Relaxed point defects in Ti2Ge3Si (Pmma)

Each is one defect in a periodic cell, named by the atoms that it adds and removes. Nearby atoms may have rearranged, and its site needn't be the most stable one. Unless it was free, the lattice is the bulk crystal's, which may come from another functional.

One interstitial Cu atom (CuGe48Si16Ti32), relaxed in r2SCAN with the lattice free:
97
Lattice="0 7.2493 -14.3454 7.291 14.4986 -14.3454 0 -28.9973 28.6908" pbc="T T T"
Ge 6.384 18.124 -25.088
Ti 6.379 16.317 -23.067
Ge 6.381 14.509 -20.649
Si 6.571 12.694 -18.026
Cu 4.557 12.694 -17.072
Ti 6.391 10.864 -15.903
Ge 4.557 9.063 -15.239
Ge 2.735 9.078 -13.467
Ge 6.379 9.078 -13.467
Ge 6.454 12.694 -13.332
Ti 0.929 7.277 -12.777
Ti 4.557 7.258 -12.788
Ti 4.557 10.88 -12.76
Ge 2.738 3.631 -10.755
Ge 6.377 3.631 -10.755
Si 4.557 5.445 -10.763
Ge 2.738 7.259 -10.755
Ge 6.377 7.259 -10.755
Si 4.557 9.065 -10.755
Si 0.921 5.445 -10.749
Ti 2.735 1.822 -8.722
Ti 6.379 1.822 -8.722
Ti 2.734 5.445 -8.726
Ti 6.38 5.445 -8.726
Ge 0.912 3.63 -8.077
Ge 4.557 3.637 -8.071
Ge 4.557 7.253 -8.071
Ge 2.733 0.005 -6.305
Ge 6.382 0.005 -6.305
Ge 2.733 3.63 -6.303
Ge 6.381 3.63 -6.303
Ti 4.557 1.792 -5.672
Ti 0.912 1.82 -5.625
Ti 4.557 5.445 -5.641
Ge 4.557 3.396 -3.68
Ge 4.557 -3.605 -3.601
Si 2.744 -1.804 -3.594
Si 6.37 -1.804 -3.594
Ge 0.919 0.018 -3.595
Ge 4.557 -0.004 -3.601
Si 2.707 1.798 -3.591
Si 6.407 1.798 -3.591
Ti 2.734 -3.611 -1.562
Ti 6.38 -3.611 -1.562
Ti 2.734 0.002 -1.562
Ti 6.38 0.002 -1.562
Ge 0.912 -5.429 -0.894
Ge 4.557 -5.423 -0.894
Ge 0.9 -1.804 -0.884
Ge 4.557 -1.804 -0.885
Ge 2.735 -5.437 0.879
Ge 6.379 -5.437 0.879
Ge 2.736 -1.804 0.889
Ge 6.378 -1.804 0.889
Ti 0.894 -7.222 1.568
Ti 4.557 -7.24 1.586
Ti 0.929 -3.636 1.568
Ti 4.557 -3.617 1.557
Ge 2.73 -10.873 3.603
Si 0.903 -9.054 3.597
Si 4.557 -9.054 3.602
Ge 2.73 -7.234 3.603
Ge 6.384 -7.234 3.603
Si 0.912 -5.429 3.593
Si 4.557 -5.424 3.59
Ti 2.735 -12.68 5.624
Ti 2.732 -9.054 5.615
Ti 6.382 -9.054 5.615
Ge 0.911 -10.868 6.268
Ge 4.557 -10.864 6.268
Ge 0.911 -7.239 6.268
Ge 4.557 -7.244 6.268
Ge 2.733 -14.488 8.042
Ge 2.733 -10.863 8.04
Ge 6.382 -10.863 8.04
Ti 0.912 -12.678 8.72
Ti 4.557 -12.65 8.673
Ti 0.929 -9.054 8.688
Ti 4.557 -9.054 8.712
Si 2.543 -16.303 10.664
Ge 4.557 -14.254 10.665
Ge 0.904 -14.481 10.75
Si 2.707 -12.656 10.754
Si 6.407 -12.656 10.754
Ge 0.919 -10.876 10.75
Ti 2.723 -18.133 12.788
Ti 2.723 -14.473 12.788
Ti 6.391 -14.473 12.788
Ge 0.912 -19.928 13.451
Ge 0.923 -16.303 13.461
Ge 4.557 -16.303 13.85
Ge 2.66 -16.303 15.359
Ti 0.894 -18.135 15.914
Si 0.912 -19.928 17.939
Ge 0.912 -21.738 20.614
Ti 0.895 -23.552 23.034
Ge 0.904 -25.374 25.096
